Relaxed structures from a DFT study of B on Ge's site next to interstitial H in SiGe (F-43m)

They can include metastable forms and reference structures, such as a clean host or a free molecule. Learned potentials proposed many of the starting structures, and made any amorphous part.

The perfect supercell (128 Ge and 128 Si atoms), relaxed in r2SCAN:
256
Lattice="-11.0934 11.0934 11.0934 11.0934 -11.0934 11.0934 11.0934 11.0934 -11.0934" pbc="T T T"
Si 9.706 9.707 -9.706
Ge 8.319 8.32 -8.32
Si 9.706 6.933 -6.933
Si 6.933 9.707 -6.933
Ge 8.319 5.547 -5.546
Ge 13.866 5.547 -5.546
Ge 5.546 8.32 -5.546
Ge 11.093 8.32 -5.546
Ge 8.319 11.093 -5.546
Ge 5.546 13.867 -5.546
Si 4.159 4.16 -4.16
Si 9.706 4.16 -4.16
Si 15.253 4.16 -4.16
Si 6.933 6.933 -4.16
Si 12.479 6.933 -4.16
Si 4.159 9.707 -4.16
Si 9.706 9.707 -4.16
Si 6.933 12.48 -4.16
Si 4.159 15.253 -4.16
Ge 2.773 2.773 -2.773
Ge 8.319 2.773 -2.773
Ge 13.866 2.773 -2.773
Ge 5.546 5.547 -2.773
Ge 11.093 5.547 -2.773
Ge 2.773 8.32 -2.773
Ge 8.319 8.32 -2.773
Ge 5.546 11.093 -2.773
Ge 2.773 13.867 -2.773
Si 4.159 1.387 -1.386
Si 9.706 1.387 -1.386
Si 15.253 1.387 -1.386
Si 1.386 4.16 -1.386
Si 6.933 4.16 -1.386
Si 12.479 4.16 -1.386
Si 4.159 6.933 -1.386
Si 9.706 6.933 -1.386
Si 1.386 9.707 -1.386
Si 6.933 9.707 -1.386
Si 4.159 12.48 -1.386
Si 1.386 15.253 -1.386
Ge 2.773 0 0
Ge 8.319 0 0
Ge 13.866 0 0
Ge 19.413 0 0
Ge -0.001 2.773 0
Ge 5.546 2.773 0
Ge 11.093 2.773 0
Ge 16.639 2.773 0
Ge 2.773 5.547 0
Ge 8.319 5.547 0
Ge 13.866 5.547 0
Ge -0.001 8.32 0
Ge 5.546 8.32 0
Ge 11.093 8.32 0
Ge 2.773 11.093 0
Ge 8.319 11.093 0
Ge -0.001 13.867 0
Ge 5.546 13.867 0
Ge 2.773 16.64 0
Ge -0.001 19.413 0
Si 4.159 -1.387 1.387
Si 9.706 -1.387 1.387
Si 15.253 -1.387 1.387
Si 1.386 1.387 1.387
Si 6.933 1.387 1.387
Si 12.479 1.387 1.387
Si 18.026 1.387 1.387
Si -1.387 4.16 1.387
Si 4.159 4.16 1.387
Si 9.706 4.16 1.387
Si 15.253 4.16 1.387
Si 1.386 6.933 1.387
Si 6.933 6.933 1.387
Si 12.479 6.933 1.387
Si -1.387 9.707 1.387
Si 4.159 9.707 1.387
Si 9.706 9.707 1.387
Si 1.386 12.48 1.387
Si 6.933 12.48 1.387
Si -1.387 15.253 1.387
Si 4.159 15.253 1.387
Si 1.386 18.027 1.387
Ge 2.773 -2.773 2.774
Ge 8.319 -2.773 2.774
Ge 13.866 -2.773 2.774
Ge -0.001 0 2.774
Ge 5.546 0 2.774
Ge 11.093 0 2.774
Ge 16.639 0 2.774
Ge -2.774 2.773 2.774
Ge 2.773 2.773 2.774
Ge 8.319 2.773 2.774
Ge 13.866 2.773 2.774
Ge -0.001 5.547 2.774
Ge 5.546 5.547 2.774
Ge 11.093 5.547 2.774
Ge -2.774 8.32 2.774
Ge 2.773 8.32 2.774
Ge 8.319 8.32 2.774
Ge -0.001 11.093 2.774
Ge 5.546 11.093 2.774
Ge -2.774 13.867 2.774
Ge 2.773 13.867 2.774
Ge -0.001 16.64 2.774
Si 4.159 -4.16 4.16
Si 9.706 -4.16 4.16
Si 15.253 -4.16 4.16
Si 1.386 -1.387 4.16
Si 6.933 -1.387 4.16
Si 12.479 -1.387 4.16
Si -1.387 1.387 4.16
Si 4.159 1.387 4.16
Si 9.706 1.387 4.16
Si 15.253 1.387 4.16
Si -4.161 4.16 4.16
Si 1.386 4.16 4.16
Si 6.933 4.16 4.16
Si 12.479 4.16 4.16
Si -1.387 6.933 4.16
Si 4.159 6.933 4.16
Si 9.706 6.933 4.16
Si -4.161 9.707 4.16
Si 1.386 9.707 4.16
Si 6.933 9.707 4.16
Si -1.387 12.48 4.16
Si 4.159 12.48 4.16
Si -4.161 15.253 4.16
Si 1.386 15.253 4.16
Ge 8.319 -5.547 5.547
Ge 13.866 -5.547 5.547
Ge 5.546 -2.773 5.547
Ge 11.093 -2.773 5.547
Ge 2.773 0 5.547
Ge 8.319 0 5.547
Ge 13.866 0 5.547
Ge -0.001 2.773 5.547
Ge 5.546 2.773 5.547
Ge 11.093 2.773 5.547
Ge -2.774 5.547 5.547
Ge 2.773 5.547 5.547
Ge 8.319 5.547 5.547
Ge 13.866 5.547 5.547
Ge -5.547 8.32 5.547
Ge -0.001 8.32 5.547
Ge 5.546 8.32 5.547
Ge 11.093 8.32 5.547
Ge -2.774 11.093 5.547
Ge 2.773 11.093 5.547
Ge 8.319 11.093 5.547
Ge -5.547 13.867 5.547
Ge -0.001 13.867 5.547
Ge 5.546 13.867 5.547
Si 9.706 -6.933 6.934
Si 6.933 -4.16 6.934
Si 12.479 -4.16 6.934
Si 4.159 -1.387 6.934
Si 9.706 -1.387 6.934
Si 1.386 1.387 6.934
Si 6.933 1.387 6.934
Si 12.479 1.387 6.934
Si -1.387 4.16 6.934
Si 4.159 4.16 6.934
Si 9.706 4.16 6.934
Si -4.161 6.933 6.934
Si 1.386 6.933 6.934
Si 6.933 6.933 6.934
Si 12.479 6.933 6.934
Si -6.934 9.707 6.934
Si -1.387 9.707 6.934
Si 4.159 9.707 6.934
Si 9.706 9.707 6.934
Si -4.161 12.48 6.934
Si 1.386 12.48 6.934
Si 6.933 12.48 6.934
Ge 8.319 -8.32 8.32
Ge 5.546 -5.547 8.32
Ge 11.093 -5.547 8.32
Ge 2.773 -2.773 8.32
Ge 8.319 -2.773 8.32
Ge -0.001 0 8.32
Ge 5.546 0 8.32
Ge 11.093 0 8.32
Ge -2.774 2.773 8.32
Ge 2.773 2.773 8.32
Ge 8.319 2.773 8.32
Ge -5.547 5.547 8.32
Ge -0.001 5.547 8.32
Ge 5.546 5.547 8.32
Ge 11.093 5.547 8.32
Ge -8.321 8.32 8.32
Ge -2.774 8.32 8.32
Ge 2.773 8.32 8.32
Ge 8.319 8.32 8.32
Ge -5.547 11.093 8.32
Ge -0.001 11.093 8.32
Ge 5.546 11.093 8.32
Si 9.706 -9.707 9.707
Si 6.933 -6.933 9.707
Si 4.159 -4.16 9.707
Si 9.706 -4.16 9.707
Si 1.386 -1.387 9.707
Si 6.933 -1.387 9.707
Si -1.387 1.387 9.707
Si 4.159 1.387 9.707
Si 9.706 1.387 9.707
Si -4.161 4.16 9.707
Si 1.386 4.16 9.707
Si 6.933 4.16 9.707
Si -6.934 6.933 9.707
Si -1.387 6.933 9.707
Si 4.159 6.933 9.707
Si 9.706 6.933 9.707
Si -9.707 9.707 9.707
Si -4.161 9.707 9.707
Si 1.386 9.707 9.707
Si 6.933 9.707 9.707
Ge 8.319 -5.547 11.094
Ge 5.546 -2.773 11.094
Ge 2.773 0 11.094
Ge 8.319 0 11.094
Ge -0.001 2.773 11.094
Ge 5.546 2.773 11.094
Ge -2.774 5.547 11.094
Ge 2.773 5.547 11.094
Ge 8.319 5.547 11.094
Ge -5.547 8.32 11.094
Ge -0.001 8.32 11.094
Ge 5.546 8.32 11.094
Si 6.933 -4.16 12.48
Si 4.159 -1.387 12.48
Si 1.386 1.387 12.48
Si 6.933 1.387 12.48
Si -1.387 4.16 12.48
Si 4.159 4.16 12.48
Si -4.161 6.933 12.48
Si 1.386 6.933 12.48
Si 6.933 6.933 12.48
Ge 5.546 -5.547 13.867
Ge 2.773 -2.773 13.867
Ge -0.001 0 13.867
Ge 5.546 0 13.867
Ge -2.774 2.773 13.867
Ge 2.773 2.773 13.867
Ge -5.547 5.547 13.867
Ge -0.001 5.547 13.867
Ge 5.546 5.547 13.867
Si 4.159 -4.16 15.254
Si 1.386 -1.387 15.254
Si -1.387 1.387 15.254
Si 4.159 1.387 15.254
Si -4.161 4.16 15.254
Si 1.386 4.16 15.254
Ge 2.773 0 16.64
Ge -0.001 2.773 16.64
Si 1.386 1.387 18.027
Ge -0.001 0 19.414

A periodic cell (1 B, 127 Ge, 1 H and 128 Si atoms), relaxed in r2SCAN:
257
Lattice="-11.0934 11.0934 11.0934 11.0934 -11.0934 11.0934 11.0934 11.0934 -11.0934" pbc="T T T"
Si 9.895 9.812 -9.601
Ge 8.393 8.374 -8.335
Si 9.707 6.939 -6.934
Ge 13.862 5.555 -5.551
Ge 11.108 8.374 -5.62
Ge 5.552 8.318 -5.55
Ge 8.286 11.067 -5.513
Si 4.156 4.156 -4.154
Si 9.706 4.162 -4.161
Si 15.25 4.165 -4.164
Si 6.935 6.929 -4.162
Si 12.472 6.97 -4.197
Si 4.161 9.702 -4.162
Si 9.723 9.698 -4.166
Si 6.916 12.492 -4.143
Ge 2.769 2.769 -2.765
Ge 8.318 2.774 -2.772
Ge 13.868 2.776 -2.775
Ge 5.546 5.545 -2.773
Ge 11.095 5.568 -2.797
Ge 2.774 8.314 -2.772
Ge 8.323 8.318 -2.779
Ge 5.538 11.088 -2.765
Si 4.143 1.381 -1.37
Si 9.706 1.388 -1.387
Si 15.256 1.387 -1.387
Si 6.927 4.156 -1.383
Si 12.478 4.172 -1.401
Si 4.156 6.925 -1.383
Si 9.706 6.932 -1.389
Si 1.387 9.705 -1.388
Si 6.935 9.702 -1.388
Si 4.155 12.481 -1.382
Si 1.378 4.122 -1.349
Ge 2.757 -0.012 0.016
Ge 8.32 0.002 0.001
Ge 13.868 0 -0.001
Ge 5.538 2.769 0.004
Ge 11.094 2.781 -0.008
Ge 16.646 2.77 -0.002
Ge 2.769 5.535 0.004
Ge 8.317 5.544 -0.002
Ge 13.867 5.548 -0.006
Ge -0.001 8.318 -0.001
Ge 5.545 8.314 -0.001
Ge 11.093 8.319 -0.002
Ge 2.77 11.091 0.003
Ge 8.32 11.09 0.001
Ge -0.002 13.866 0.001
Ge 5.546 13.864 0.004
Ge 2.778 16.632 -0.005
Ge 0.012 19.429 0.016
Ge 19.486 -0.015 0.054
Ge 0.015 2.7 0.054
Si 9.706 -1.385 1.389
Si 15.255 -1.388 1.386
Si 6.93 1.385 1.388
Si 12.479 1.388 1.382
Si 18.032 1.37 1.378
Si 4.122 4.122 1.395
Si -1.37 4.154 1.378
Si 9.705 4.159 1.385
Si 15.254 4.157 1.382
Si 1.387 6.931 1.386
Si 6.92 6.919 1.388
Si 12.48 6.932 1.385
Si 4.161 9.705 1.386
Si 9.704 9.701 1.388
Si 1.384 12.48 1.389
Si 6.934 12.478 1.388
Si -1.385 15.256 1.388
Si 4.16 15.252 1.388
Si 1.397 18.022 1.376
Si 1.281 1.198 1.492
B 0.192 -0.193 2.581
Ge 2.757 -2.757 2.761
Ge 8.32 -2.773 2.775
Ge 13.868 -2.775 2.774
Ge 5.54 -0.003 2.77
Ge 11.093 0.002 2.775
Ge 16.64 0 2.774
Ge 2.719 2.7 2.758
Ge 8.319 2.773 2.773
Ge 13.865 2.773 2.77
Ge -0.001 5.546 2.774
Ge 5.525 5.523 2.772
Ge 11.092 5.546 2.772
Ge 2.774 8.318 2.774
Ge 8.312 8.311 2.772
Ge -0.002 11.093 2.775
Ge 5.546 11.092 2.775
Ge -2.773 13.868 2.773
Ge 2.772 13.866 2.775
Ge 0.003 16.646 2.77
H -0.587 0.587 3.36
Si 1.281 -1.281 3.971
Si 18.032 -1.396 4.143
Si 1.395 4.154 4.143
Si 9.706 -4.161 4.161
Si 15.256 -4.161 4.16
Si 4.143 -4.144 4.155
Si 6.93 -1.385 4.158
Si 12.479 -1.392 4.162
Si 4.153 1.386 4.159
Si 9.706 1.389 4.162
Si 15.25 1.385 4.158
Si 6.931 4.159 4.161
Si 12.478 4.159 4.158
Si -1.385 6.937 4.158
Si 4.16 6.93 4.16
Si 9.705 6.932 4.16
Si -4.159 9.708 4.158
Si 1.391 9.707 4.162
Si 6.933 9.705 4.161
Si -1.389 12.481 4.162
Si 4.16 12.48 4.161
Si -4.159 15.255 4.161
Si 1.385 15.256 4.158
Si -1.526 1.525 4.299
Ge 8.318 -5.546 5.548
Ge 13.868 -5.549 5.549
Ge 5.538 -2.77 5.543
Ge 2.719 -0.015 5.473
Ge 8.319 -0.001 5.546
Ge 13.865 -0.003 5.547
Ge 5.546 2.77 5.543
Ge 11.092 2.776 5.55
Ge 16.629 2.775 5.549
Ge 2.775 5.541 5.543
Ge 8.318 5.548 5.548
Ge 13.863 5.546 5.545
Ge -2.776 5.557 5.549
Ge 0.003 8.321 5.547
Ge 5.548 8.318 5.549
Ge 11.091 8.321 5.547
Ge -2.777 11.094 5.55
Ge 8.32 11.092 5.548
Ge -5.548 13.868 5.548
Ge 0 13.868 5.546
Ge 5.545 13.868 5.548
Ge -2.77 16.641 5.543
Ge 11.094 -2.782 5.554
Ge 0.025 2.807 5.58
Ge 2.781 11.092 5.554
Si 9.706 -6.935 6.935
Si 6.928 -4.157 6.93
Si 12.478 -4.175 6.946
Si 4.122 -1.379 6.896
Si 9.705 -1.389 6.933
Si 1.395 1.37 6.928
Si 6.931 1.387 6.932
Si 12.478 1.384 6.932
Si 4.164 4.158 6.932
Si 9.706 4.166 6.939
Si 15.247 4.163 6.936
Si -4.163 6.939 6.936
Si 1.391 6.932 6.931
Si 6.937 6.936 6.939
Si 12.478 6.932 6.932
Si -6.933 9.708 6.932
Si -1.385 9.708 6.932
Si 4.174 9.708 6.946
Si 9.708 9.708 6.937
Si -4.166 12.48 6.939
Si 1.388 12.481 6.933
Si 6.934 12.481 6.935
Si -1.399 4.177 6.951
Ge 11.095 -5.57 8.341
Ge 5.546 -5.546 8.318
Ge 2.769 -2.77 8.308
Ge 8.317 -2.776 8.318
Ge -0.001 0 8.32
Ge 5.525 -0.002 8.296
Ge 11.092 -0.002 8.32
Ge -2.776 2.775 8.331
Ge 2.775 2.77 8.314
Ge 8.318 2.775 8.321
Ge 13.863 2.771 8.32
Ge -5.546 5.546 8.319
Ge 5.548 5.547 8.321
Ge 0.005 5.555 8.329
Ge 11.092 5.556 8.33
Ge -2.772 8.324 8.32
Ge 2.779 8.319 8.321
Ge 8.324 8.324 8.328
Ge -5.557 11.094 8.33
Ge 0.001 11.094 8.32
Ge 5.57 11.091 8.341
Si 9.707 -9.708 9.713
Si 6.935 -6.935 9.703
Si 4.156 -4.157 9.699
Si 9.706 -4.163 9.706
Si 1.387 -1.388 9.705
Si 6.92 -1.386 9.692
Si -1.385 1.385 9.71
Si 4.16 1.387 9.704
Si 9.705 1.387 9.706
Si -4.163 4.163 9.713
Si 1.391 4.157 9.706
Si 6.937 4.165 9.71
Si 12.478 4.158 9.706
Si -6.932 6.931 9.705
Si -1.389 6.938 9.712
Si 4.168 6.936 9.71
Si 9.712 6.949 9.723
Si -9.697 9.696 9.702
Si -4.159 9.708 9.706
Si 1.388 9.706 9.706
Si 6.97 9.714 9.744
Ge 8.323 -5.553 11.092
Ge 5.545 -2.774 11.088
Ge 2.774 0 11.092
Ge 8.312 -0.001 11.085
Ge 0.003 2.773 11.095
Ge 5.548 2.776 11.091
Ge -2.772 5.546 11.097
Ge 2.779 5.548 11.093
Ge 8.324 5.555 11.097
Ge -5.539 8.315 11.089
Ge 0.001 8.323 11.096
Ge 5.558 8.324 11.097
Si 6.935 -4.161 12.476
Si 4.161 -1.387 12.478
Si 9.704 -1.386 12.475
Si 1.391 1.388 12.481
Si 6.933 1.387 12.478
Si -1.385 4.159 12.481
Si 4.174 4.172 12.481
Si -4.159 6.932 12.482
Si 1.388 6.932 12.48
Si 6.97 6.97 12.488
Si -6.929 9.696 12.47
Ge 8.286 -8.287 13.841
Ge 5.537 -5.538 13.862
Ge 2.77 -2.771 13.865
Ge 8.32 -2.772 13.864
Ge -0.002 0.002 13.866
Ge 5.546 0.001 13.865
Ge -2.777 2.776 13.868
Ge 2.781 2.781 13.866
Ge 0.001 5.546 13.868
Ge -5.557 5.556 13.867
Ge 5.57 5.568 13.865
Si 6.916 -6.916 15.266
Si 4.155 -4.155 15.255
Si 1.384 -1.385 15.254
Si -1.389 1.389 15.254
Si 4.16 1.388 15.253
Si -4.166 4.166 15.253
Si 1.388 4.159 15.254
Ge 5.546 -2.77 16.638
Ge 2.772 0.002 16.64
Ge 0 2.773 16.641
Si 1.385 1.385 18.03
Ge 2.778 -2.778 19.405
Ge 0.003 -0.003 19.419
Ge -2.77 2.77 19.414

A periodic cell (1 B, 127 Ge, 1 H and 128 Si atoms, charge -2), relaxed in r2SCAN:
257
Lattice="-11.0934 11.0934 11.0934 11.0934 -11.0934 11.0934 11.0934 11.0934 -11.0934" pbc="T T T"
Si 9.911 9.859 -9.501
Ge 8.374 8.383 -8.324
Ge 8.373 13.808 -8.307
H 11.181 8.602 -8.23
Si 12.058 9.648 -7.354
Si 9.696 6.95 -6.918
Si 6.945 9.707 -6.93
Si 6.966 15.218 -6.947
Ge 13.859 5.57 -5.553
Ge 11.077 8.359 -5.555
Ge 8.391 11.105 -5.614
Ge 5.559 13.861 -5.551
Ge 5.552 8.324 -5.547
Si 4.153 4.154 -4.15
Si 9.698 4.165 -4.16
Si 15.245 4.175 -4.167
Si 6.931 6.929 -4.159
Si 12.473 6.974 -4.176
Si 4.162 9.703 -4.159
Si 9.699 9.711 -4.154
Si 6.977 12.467 -4.203
Si 4.168 15.248 -4.166
Ge 2.767 2.768 -2.759
Ge 8.316 2.775 -2.769
Ge 13.868 2.779 -2.775
Ge 5.543 5.547 -2.77
Ge 11.095 5.564 -2.79
Ge 2.773 8.318 -2.769
Ge 8.314 8.325 -2.773
Ge 5.57 11.096 -2.797
Si 9.702 1.386 -1.384
Si 15.256 1.392 -1.387
Si 20.787 1.382 -1.362
Si 1.371 4.124 -1.352
Si 6.922 4.155 -1.38
Si 12.475 4.17 -1.395
Si 4.151 6.924 -1.378
Si 9.702 6.935 -1.39
Si 1.385 9.706 -1.385
Si 6.927 9.702 -1.385
Si 4.174 12.479 -1.401
Si 4.16 18.022 -1.388
Si 4.115 1.373 -1.341
Ge 8.313 0 0.003
Ge 13.869 0.001 0.001
Ge 5.532 2.768 0.008
Ge 11.092 2.778 -0.003
Ge 16.647 2.769 0.006
Ge 2.766 5.53 0.008
Ge 8.315 5.546 -0.001
Ge 13.868 5.55 -0.004
Ge 0 8.317 0.003
Ge 5.539 8.317 0.003
Ge 11.094 8.323 -0.006
Ge 2.779 11.097 -0.006
Ge 8.322 11.093 -0.006
Ge -0.003 13.874 0.001
Ge 5.549 13.868 -0.002
Ge 2.764 16.637 -0.005
Ge 2.704 0.012 0.073
Ge 19.483 -0.04 0.071
Ge 0.011 2.714 0.054
Ge -0.005 19.476 0.056
Si 4.164 -1.382 1.381
Si 15.262 -1.382 1.389
Si 6.923 1.384 1.396
Si 12.479 1.388 1.386
Si 18.05 1.382 1.375
Si 4.118 4.116 1.404
Si 9.703 4.161 1.389
Si 15.255 4.16 1.382
Si 1.381 6.923 1.392
Si 6.918 6.92 1.391
Si 12.479 6.935 1.384
Si 4.155 9.706 1.39
Si 9.703 9.703 1.385
Si 1.388 12.485 1.384
Si 6.935 12.479 1.384
Si -1.379 15.269 1.396
Si 4.158 15.259 1.38
Si 1.4 18.044 1.377
Si 1.2 1.229 1.566
B -0.039 0.076 2.737
Ge 8.313 -2.77 2.776
Ge 13.87 -2.772 2.772
Ge 2.764 -2.734 2.758
Ge 5.526 0.014 2.784
Ge 11.091 0 2.775
Ge 16.656 0.005 2.771
Ge 2.719 2.701 2.771
Ge 8.315 2.775 2.774
Ge 13.868 2.774 2.774
Ge 0 5.527 2.775
Ge 5.523 5.523 2.773
Ge 11.092 5.549 2.774
Ge -2.772 8.317 2.775
Ge 2.77 8.316 2.775
Ge 8.312 8.314 2.773
Ge -0.001 11.096 2.774
Ge 5.545 11.095 2.774
Ge -2.774 13.874 2.772
Ge 2.771 13.875 2.774
Ge 0.001 16.671 2.776
Si -1.209 1.229 3.976
Si 9.702 -4.158 4.161
Si 15.257 -4.158 4.163
Si 4.142 -4.119 4.154
Si 6.919 -1.382 4.158
Si 12.48 -1.391 4.162
Si 4.107 1.352 4.196
Si 9.703 1.39 4.164
Si 15.261 1.384 4.155
Si 1.387 4.134 4.162
Si 6.923 4.154 4.167
Si 12.48 4.161 4.16
Si -1.383 6.923 4.156
Si 4.156 6.927 4.164
Si 9.704 6.934 4.164
Si -4.16 9.706 4.16
Si 1.387 9.707 4.162
Si 6.931 9.707 4.163
Si 12.48 9.703 4.161
Si -1.391 12.485 4.163
Si 4.158 12.485 4.16
Si 1.38 15.269 4.155
Ge 2.615 -0.121 5.39
Ge 8.314 -5.543 5.549
Ge 8.312 0.002 5.547
Ge 13.87 -0.002 5.543
Ge -0.004 2.701 5.494
Ge 5.527 2.758 5.534
Ge -2.767 5.53 5.541
Ge 2.768 5.535 5.543
Ge 8.315 5.547 5.548
Ge 13.868 5.546 5.549
Ge -5.544 8.318 5.548
Ge 0 8.316 5.545
Ge 5.545 8.318 5.549
Ge -0.001 13.875 5.546
Ge 5.543 13.873 5.549
Ge -2.78 16.637 5.539
Ge 13.867 -5.547 5.55
Ge 5.53 -2.755 5.558
Ge 11.092 -2.778 5.554
Ge 11.09 2.78 5.553
Ge 11.09 8.321 5.552
Ge -2.781 11.096 5.554
Ge 2.777 11.094 5.552
Ge 8.319 11.094 5.551
Si 9.701 -6.933 6.937
Si 12.476 -4.17 6.945
Si 6.924 -4.15 6.93
Si 9.702 -1.385 6.934
Si 4.097 -1.34 6.872
Si 1.421 1.352 6.882
Si 6.921 1.391 6.933
Si 12.481 1.384 6.929
Si -1.37 4.116 6.893
Si 4.159 4.153 6.934
Si 9.706 4.173 6.946
Si -4.153 6.924 6.926
Si 1.389 6.927 6.931
Si 6.935 6.938 6.941
Si 12.482 6.935 6.939
Si -6.934 9.703 6.937
Si -1.385 9.706 6.93
Si 4.168 9.71 6.943
Si 9.708 9.711 6.943
Si -4.176 12.479 6.949
Si 1.385 12.485 6.933
Si 6.932 12.485 6.938
Ge 8.324 -8.324 8.329
Ge 11.093 -5.565 8.34
Ge 5.545 -5.543 8.32
Ge 2.783 -2.755 8.305
Ge 8.317 -2.774 8.322
Ge 0.01 0.014 8.301
Ge 5.52 -0.01 8.295
Ge 11.091 0.001 8.321
Ge -2.767 2.768 8.307
Ge 2.759 2.758 8.302
Ge 8.314 2.776 8.321
Ge 13.868 2.77 8.313
Ge -5.545 5.547 8.318
Ge -0.002 5.523 8.298
Ge 5.544 5.545 8.319
Ge 11.089 5.568 8.342
Ge -8.322 8.324 8.327
Ge -2.772 8.317 8.314
Ge 2.774 8.318 8.32
Ge 8.318 8.327 8.332
Ge -5.572 11.096 8.345
Ge -0.001 11.095 8.32
Ge 5.562 11.091 8.337
Si 6.93 -6.932 9.705
Si 9.703 -4.162 9.709
Si 4.155 -4.15 9.699
Si 1.383 -1.382 9.694
Si 6.92 -1.381 9.695
Si -1.379 1.384 9.698
Si 4.158 1.391 9.696
Si 9.704 1.391 9.708
Si -4.155 4.155 9.697
Si 1.392 4.154 9.698
Si 6.939 4.172 9.714
Si 12.484 4.157 9.7
Si -1.384 6.92 9.693
Si 4.166 6.938 9.71
Si 9.718 6.978 9.742
Si -9.705 9.707 9.72
Si -4.16 9.702 9.702
Si 1.388 9.707 9.706
Si 6.966 9.726 9.741
Ge 8.323 -5.553 11.098
Ge 5.547 -2.774 11.092
Ge 2.772 0.002 11.087
Ge 8.313 -0.001 11.088
Ge -0.001 2.775 11.09
Ge 5.546 2.776 11.089
Ge -2.776 5.546 11.09
Ge 2.773 5.547 11.09
Ge 8.326 5.565 11.101
Ge -5.548 8.325 11.089
Ge -0.002 8.314 11.087
Ge 5.557 8.327 11.093
Si 9.703 -6.953 12.478
Si 6.934 -4.162 12.478
Si 4.159 -1.385 12.477
Si 9.704 -1.385 12.479
Si 1.389 1.389 12.478
Si 6.933 1.391 12.479
Si -1.386 4.161 12.478
Si 4.171 4.173 12.481
Si -4.165 6.935 12.477
Si 1.389 6.934 12.479
Si 6.967 6.978 12.493
Si -1.39 9.703 12.478
Ge 5.565 -5.565 13.868
Ge 2.779 -2.778 13.867
Ge 0 0 13.866
Ge 5.546 0.001 13.866
Ge -2.778 2.778 13.867
Ge 2.778 2.78 13.865
Ge -0.001 5.549 13.867
Ge -5.565 5.564 13.87
Ge 5.567 5.568 13.864
Si 4.17 -4.17 15.251
Si -1.389 1.388 15.254
Si 4.154 1.384 15.256
Si -4.17 4.17 15.25
Si 1.385 4.161 15.255
Si 6.925 4.157 15.259
Ge 2.768 -0.002 16.645
Ge -0.001 2.774 16.643
Ge 5.538 2.77 16.643
Si 1.38 1.384 18.036
Ge -0.004 0.005 19.431
